Relaxed structures from a DFT study of an O vacancy near the interface of orthorhombic Hf0.5Zr0.5O2(100) on amorphous SiO2

They can include metastable forms and reference structures, such as a clean host or a free molecule. Learned potentials proposed many of the starting structures, and made any amorphous part.

A periodic cell (Hf50O347Si74Zr50, charge +2), relaxed in HSE06:
521
Lattice="11.3553 11.343 0 -11.2586 11.343 0 0 0 25.8547" pbc="T T T"
O -1.608 7.929 0.024
O 3.04 17.415 0.025
O 2.873 6.002 0.141
O -0.125 10.169 0.057
O -6.123 15.788 0.117
O -1.462 19.449 0.121
O 4.92 7.736 0.227
O 7.271 8.899 0.21
O -2.519 12.09 0.244
O 6.774 12.413 0.211
O 0.602 18.338 0.197
O 0.373 6.756 0.275
O -6.238 7.725 0.264
O -3.948 8.927 0.343
O -8.74 11.031 0.304
O 9.354 13.207 0.322
O 0.065 21.533 0.255
O 2.377 10.955 0.368
O 4.957 15.514 0.383
Zr -1.931 15.695 0.68
Hf 1.296 16.508 0.929
Zr -2.198 4.098 0.98
Hf 1.092 4.987 0.994
Hf -7.621 9.369 1.046
Zr -8.998 13.18 1.035
Zr 2.387 13.17 0.97
Hf -5.803 14.11 0.973
Hf 3.523 9.344 1.06
Zr -4.361 10.928 1.055
Zr 0.002 8.515 1.214
O -3.64 14.466 1.201
Zr 4.647 5.942 1.28
Zr 6.81 10.696 1.325
Zr 4.716 17.213 1.282
Hf -3.071 7.372 1.426
Hf 5.926 14.143 1.356
Hf -3.043 18.813 1.363
Zr 0.105 19.852 1.441
Hf -0.882 11.736 1.466
Hf 10.476 11.9 1.477
O -0.273 15.251 1.75
O -4.697 6.145 1.841
O 8.772 10.767 1.783
O 4.233 13.007 1.792
O -0.376 3.669 1.851
O 1.867 8.447 1.9
O -7.184 12.972 1.895
O -4.692 17.695 1.854
O 2.048 19.944 1.886
O -2.609 10.491 1.997
O -5.793 10.139 2.326
O 5.241 10.116 2.394
O 0.889 12.417 2.45
O 7.685 14.663 2.449
O 0.916 1.044 2.485
O 2.003 3.37 2.485
O -4.75 12.483 2.535
O 2.043 14.712 2.481
O -2.453 16.903 2.516
O 3.086 16.947 2.501
O -2.406 5.564 2.602
O 3.185 5.561 2.616
O -7.074 7.916 2.647
O -1.367 7.87 2.585
O -1.48 19.275 2.628
O 4.14 7.91 2.657
O -0.299 10.178 2.714
O 6.474 12.37 2.769
O -5.947 15.428 2.765
O 0.672 17.808 2.802
O -0.272 21.565 2.796
O 0.702 6.127 2.91
O 7.421 8.809 2.904
O -1.579 13.088 2.882
O 2.965 10.781 3.003
O 5.276 15.47 2.969
O -1.531 1.634 3.127
O -3.766 8.371 3.148
O -8.215 10.744 3.062
Zr 0.276 14.197 3.532
Zr 2.416 7.313 3.628
Zr -6.59 11.857 3.599
Zr 4.594 11.88 3.616
Zr -4.293 16.56 3.592
Zr 2.528 18.741 3.612
Zr 0.216 2.837 3.655
Zr -4.259 5.137 3.658
Zr -2.085 9.574 3.791
Zr 9.217 9.713 3.781
Hf 3.451 4.058 3.99
Hf -1.005 6.269 4.036
Hf -5.611 8.594 3.961
Hf 5.62 8.647 3.95
Hf -10.014 10.865 4.007
Hf 1.227 10.881 3.993
Hf -3.301 13.007 3.983
Hf 7.963 13.173 4.038
Hf 3.438 15.442 3.977
Hf -1.014 17.658 3.998
O -0.953 4.234 4.546
O -5.512 6.52 4.482
O 5.832 6.593 4.453
O 1.263 8.795 4.507
O -7.667 13.337 4.509
O 3.551 13.372 4.471
O -0.875 15.625 4.452
O 1.321 20.15 4.497
O -3.233 11.052 4.561
O 8.088 11.142 4.559
O -3.804 14.865 4.64
O 0.521 1.269 5.034
O -6.217 10.351 5.024
O 5.04 10.371 5.025
O 0.514 12.64 4.991
O 2.795 17.178 5.037
O 2.8 5.782 5.093
O -1.705 8.019 5.112
O 7.32 14.914 5.063
O -1.705 19.44 5.077
O 1.714 3.537 5.223
O -2.836 5.803 5.234
O 1.703 14.908 5.206
O -2.822 17.174 5.183
O -7.358 8.091 5.252
O 3.936 8.092 5.257
O -0.606 10.352 5.282
O -5.041 12.643 5.297
O -0.54 21.711 5.317
O 6.227 12.653 5.36
O 6.975 8.854 5.631
O -6.433 15.636 5.589
O 0.251 6.527 5.685
O -4.328 8.827 5.709
O -8.825 11.091 5.727
O 2.463 11.118 5.698
O -2.074 13.34 5.675
O 4.694 15.61 5.702
O 0.222 17.884 5.657
O 9.218 13.382 5.756
Zr -2.161 15.402 6.197
Zr -2.222 4.071 6.327
Zr 4.561 6.373 6.28
Zr 0.083 8.614 6.286
Zr -4.464 10.876 6.324
Zr 6.836 10.91 6.305
Zr -8.969 13.132 6.287
Zr 2.335 13.173 6.268
Zr 4.614 17.68 6.274
Zr 0.111 19.969 6.286
Hf -3.192 7.407 6.619
Hf -7.657 9.673 6.619
Hf 3.631 9.701 6.614
Hf -0.896 11.967 6.607
Hf 10.395 11.975 6.629
Hf 1.378 16.487 6.621
Hf -3.153 18.784 6.588
Hf 1.366 5.121 6.655
Hf -5.485 14.188 6.653
Hf 5.866 14.24 6.669
O -4.898 6.238 7.115
O 1.923 8.577 7.131
O -0.354 15.339 7.118
O -4.85 17.619 7.084
O 1.96 19.927 7.128
O -0.365 3.997 7.17
O -2.639 10.853 7.19
O 8.657 10.865 7.193
O -7.142 13.097 7.209
O 4.145 13.112 7.195
O -3.691 14.792 7.543
O 0.811 1.137 7.594
O 0.861 12.489 7.579
O 3.152 17.026 7.645
O -1.38 19.309 7.638
O 3.148 5.663 7.661
O -1.412 7.954 7.657
O -5.914 10.234 7.666
O 5.386 10.247 7.651
O 7.645 14.786 7.724
O -0.279 10.224 7.828
O -2.502 17.033 7.808
O -0.246 21.567 7.849
O 1.984 3.392 7.932
O -2.548 5.691 7.856
O -7.049 7.986 7.871
O 4.262 7.991 7.852
O 1.997 14.765 7.926
O -4.762 12.503 7.978
O 6.537 12.52 7.995
O 0.758 6.282 8.323
O -3.79 8.573 8.335
O 7.506 8.595 8.298
O 0.778 17.636 8.301
O -1.55 1.784 8.421
O -8.244 10.833 8.377
O 3.053 10.835 8.361
O -1.512 13.135 8.373
O -6.038 15.314 8.374
O 5.264 15.332 8.417
Zr -4.385 5.225 8.927
Zr 2.495 7.441 8.874
Zr -2.086 9.733 8.893
Zr 9.206 9.753 8.896
Zr 0.207 14.24 8.931
Zr -4.328 16.565 8.862
Zr 2.533 18.775 8.873
Zr 0.168 2.889 8.954
Zr -6.529 11.971 8.99
Zr 4.768 11.994 8.971
Hf 1.21 10.843 9.15
Hf -1.096 6.421 9.189
Hf -10.094 10.822 9.156
Hf -1.069 17.77 9.162
Hf -5.611 8.702 9.305
Hf 5.697 8.719 9.281
Hf -3.33 13.251 9.331
Hf 3.414 4.033 9.353
Hf 7.961 13.281 9.363
Hf 3.448 15.385 9.356
O 1.221 8.788 9.646
O -5.611 6.621 9.693
O 5.713 6.617 9.656
O 1.258 20.117 9.658
O -0.995 4.367 9.826
O -0.942 15.712 9.804
O -3.003 11.291 9.966
O 8.297 11.299 9.979
O -7.717 13.319 10.004
O 3.561 13.326 9.989
O 0.64 1.223 10.098
O 0.657 12.582 10.098
O 2.738 5.831 10.234
O -1.702 8.164 10.238
O 5.147 10.478 10.248
O 2.768 17.18 10.242
O -1.666 19.51 10.221
O -6.137 10.471 10.256
O -3.941 15.044 10.328
O -2.895 5.984 10.408
O -0.594 10.389 10.359
O 7.338 15.064 10.415
O -2.857 17.322 10.373
O -0.552 21.733 10.374
O 3.893 8.204 10.523
O 1.608 3.553 10.615
O -7.421 8.208 10.561
O -5.06 12.798 10.639
O 6.228 12.812 10.645
O 1.644 14.9 10.638
O -4.278 8.975 10.944
O 7.022 8.982 10.918
O 0.026 6.574 10.994
O -6.58 15.658 11.023
O 4.692 15.662 11.049
O 0.046 17.909 10.995
O -2.153 2.233 11.143
O -9.038 10.854 11.129
O 2.264 10.877 11.113
O -2.098 13.568 11.113
Zr 4.465 6.414 11.422
Zr 0.132 8.68 11.436
Zr 0.159 20.019 11.448
Zr -2.275 4.293 11.5
Zr -9.091 12.895 11.517
Zr 2.204 12.918 11.524
Zr -2.223 15.631 11.462
Zr 4.49 17.759 11.457
Zr -4.573 10.968 11.702
Zr 6.72 10.986 11.692
Hf -1.271 11.775 11.662
Hf 10.015 11.77 11.673
Hf 1.237 5.282 11.843
Hf -3.071 7.574 11.844
Hf -3.03 18.917 11.815
Hf 1.256 16.626 11.863
O 6.385 6.404 12.132
Hf -5.359 14.392 12.099
Hf 5.937 14.415 12.131
O -4.934 6.406 12.158
O 1.823 8.264 12.277
Hf 3.356 9.519 12.291
O 1.839 19.605 12.307
Hf -7.979 9.507 12.35
O -0.44 4.023 12.497
O -0.417 15.349 12.521
O 0.266 1.509 12.59
O -2.852 11.153 12.59
O 8.432 11.153 12.598
O 0.306 12.853 12.613
O 3.014 5.839 12.809
O 3.021 17.203 12.832
O -1.401 8.199 12.882
O -0.334 10.348 12.928
O -1.382 19.551 12.879
O -0.32 21.699 12.949
O -2.528 5.827 12.995
O -7.807 12.36 12.978
O 3.499 12.39 12.975
O -2.482 17.167 12.961
O 4.618 7.77 13.147
O -6.159 10.413 13.094
O 5.144 10.434 13.081
O -6.698 7.761 13.197
O -5.195 12.628 13.15
O 6.107 12.644 13.154
O -3.81 15.178 13.188
O 7.496 15.183 13.231
O 1.89 3.308 13.252
O 1.913 14.648 13.312
Si 0.277 2.898 13.391
Si 0.302 14.235 13.434
Si 6.105 7.268 13.545
O -4.021 8.317 13.525
O 7.282 8.318 13.501
Si -5.202 7.266 13.574
O -6.723 14.79 13.555
O 4.566 14.817 13.585
O 0.814 5.883 13.758
Si -6.49 11.867 13.792
Si 4.811 11.883 13.795
O 0.822 17.223 13.777
Si -0.947 9.297 14.009
Si -0.954 20.65 14.024
Si -3.449 16.522 14.114
Si -3.491 5.18 14.154
O -8.628 9.888 14.208
O 2.72 9.893 14.155
Si 2.289 6.162 14.303
Si 2.293 17.519 14.33
Si 3.164 3.548 14.356
Si 3.202 14.904 14.404
O -4.808 6.056 14.62
O -4.77 17.393 14.586
O -0.283 2.708 14.839
O 0.33 8.76 14.821
O 0.317 20.11 14.844
O -0.28 14.019 14.881
O 2.911 4.925 15.149
O -2.07 9.608 15.128
O 9.162 9.613 15.128
O 2.552 7.476 15.178
Si 1.902 8.966 15.171
O 2.928 16.289 15.176
O 2.527 18.83 15.222
Si 1.879 20.324 15.227
O -6.538 12.016 15.422
O 4.777 12.03 15.422
O -2.607 4.994 15.491
O -8.394 13.743 15.455
O 2.94 13.768 15.526
O -2.577 16.337 15.461
O -10.926 11.658 15.959
O 0.436 11.679 16.002
Si -0.229 1.805 16.173
Si -0.191 13.14 16.232
Si -7.201 13.176 16.367
Si 4.169 13.199 16.402
O -1.755 7.349 16.466
O -1.796 18.714 16.467
Si -2.018 8.943 16.614
O 9.586 12.988 16.612
O -6.189 14.433 16.621
O 5.195 14.457 16.593
Si -2.087 20.308 16.626
Si -1.862 5.758 16.724
O 1.829 9.594 16.686
O -1.718 12.899 16.723
Si -1.893 17.126 16.712
O 1.774 20.96 16.742
O -0.452 5.028 17.038
O -0.487 16.407 17.074
O 0.613 2.673 17.244
Si 0.59 10.524 17.151
Si 0.521 21.902 17.172
O 0.599 14.045 17.313
O -3.422 9.181 17.431
O 7.748 9.159 17.43
O -0.796 9.689 17.388
O -0.86 21.051 17.399
O -3.762 14.338 17.461
O 7.593 14.325 17.528
Si 6.128 14.873 17.846
O -7.721 12.774 17.861
O 3.706 12.778 17.908
Si -5.238 14.799 17.866
Si -2.496 13.521 17.981
Si 8.871 13.48 17.964
Si -0.131 3.829 18.093
O -2.623 5.507 18.109
Si -0.147 15.223 18.136
O -2.716 16.878 18.066
O 6.195 16.46 18.205
O -5.226 16.359 18.31
O 0.853 11.366 18.516
O -10.676 11.508 18.501
O -1.436 3.099 18.748
O 8.446 12.18 18.798
O -1.474 14.499 18.769
Si -4.063 8.882 18.896
Si 7.051 8.902 18.894
O -3.074 12.34 18.924
Si -3.897 5.768 19.026
Si -3.959 17.12 19.019
O -5.723 13.871 19.126
O 5.592 14.065 19.135
O -5.663 9.05 19.184
O 5.445 9.069 19.201
O 0.8 4.336 19.288
O -3.841 7.35 19.277
O 7.238 7.348 19.256
Si -7.151 13.119 19.343
O 0.755 15.757 19.335
Si 4.262 13.192 19.394
O 1.502 18.289 19.638
O 1.32 6.9 19.693
O 1.1 20.865 19.83
O -3.328 9.899 19.942
O 7.792 9.89 19.933
O 0.602 9.382 20.047
Si 0.421 10.964 20.015
Si 0.449 22.309 20.013
Si -2.67 11.342 20.108
Si 8.632 11.254 20.098
O -6.912 11.705 20.073
O 4.651 11.85 20.177
O -1.115 11.301 20.324
Si 1.229 5.431 20.359
O 10.158 10.862 20.366
Si 1.293 16.853 20.361
O -3.788 5.048 20.458
O -7.948 8.595 20.499
O 3.092 8.708 20.48
O -7.969 13.985 20.461
O 3.347 14.027 20.459
O -3.74 16.437 20.479
Si 1.826 19.623 20.488
Si 1.553 8.227 20.59
Si -6.36 8.73 20.625
Si 4.697 8.793 20.632
O 2.704 5.113 20.926
O 2.73 16.465 20.952
O 1.23 11.765 21.132
O -10.227 11.827 21.212
O -6.111 15.621 21.226
O 8.147 12.117 21.348
O 5.176 15.697 21.311
O -5.766 7.441 21.383
O 5.225 7.437 21.364
Si 3.602 3.912 21.456
O -3.255 12.083 21.482
Si 3.648 15.271 21.487
O 0.237 5.481 21.643
Si -6.704 11.363 21.63
O 0.292 17.052 21.626
O -5.985 9.947 21.656
O 5.076 9.926 21.725
Si 6.707 15.912 21.735
Si -4.654 16.032 21.727
Si 4.741 11.494 21.756
Si -4.305 13.11 21.98
O 1.152 19.495 21.956
O 0.996 7.936 22.085
O 7.36 14.532 22.23
O -5.733 12.555 22.264
O -3.978 14.601 22.277
Si 7.356 12.944 22.446
O -8.013 11.368 22.505
O 3.373 11.754 22.528
O 5.851 12.379 22.517
Si 1.795 12.002 22.614
Si -9.54 11.855 22.67
Si 0.59 18.193 22.748
Si 0.44 6.59 22.817
O -4.664 5.694 22.909
Si -5.612 7.005 22.939
Si 5.457 7.059 22.922
O -4.775 17.124 22.892
O 3.435 3.729 23.064
O 3.405 15.052 23.082
O 1.451 13.483 23.174
O 1.736 1.956 23.382
O 4.306 18.114 23.613
O -0.739 18.418 23.634
O -0.918 6.69 23.679
O 4.079 6.729 23.663
O -10.201 10.834 23.743
O 1.176 10.941 23.683
O 1.8 17.794 23.718
O 1.625 6.221 23.832
O -4.901 8.183 23.817
O 6.17 8.256 23.756
O 8.145 12.704 23.84
Si 2.533 14.226 24.169
Si 2.738 2.901 24.27
Si 3.022 18.417 24.581
Si 2.804 6.965 24.668
O -2.383 14.448 24.927
O 3.294 13.093 25.014
O -8.424 8.588 25.128
O 2.628 8.487 25.177
Si 5.866 8.748 25.247
Si -0.911 18.042 25.209
Si -1.121 6.397 25.277
Si -5.276 8.713 25.28
Si -10.155 11.031 25.336
Si 1.055 11.096 25.27
Si 7.975 13.229 25.328
O -7.511 13.459 25.274
O -0.385 16.421 25.413
O 1.857 3.534 25.538
O -5.919 10.186 25.541
O -4.769 12.813 25.539
O 1.901 14.959 25.533
O -0.621 4.772 25.576
O 5.198 10.162 25.647
O 7.495 14.735 25.67
O -2.521 17.426 25.684
O 0.572 1.171 25.803
O -2.664 5.86 25.843
O 0.47 12.528 25.816
Si -3.282 13.453 25.753
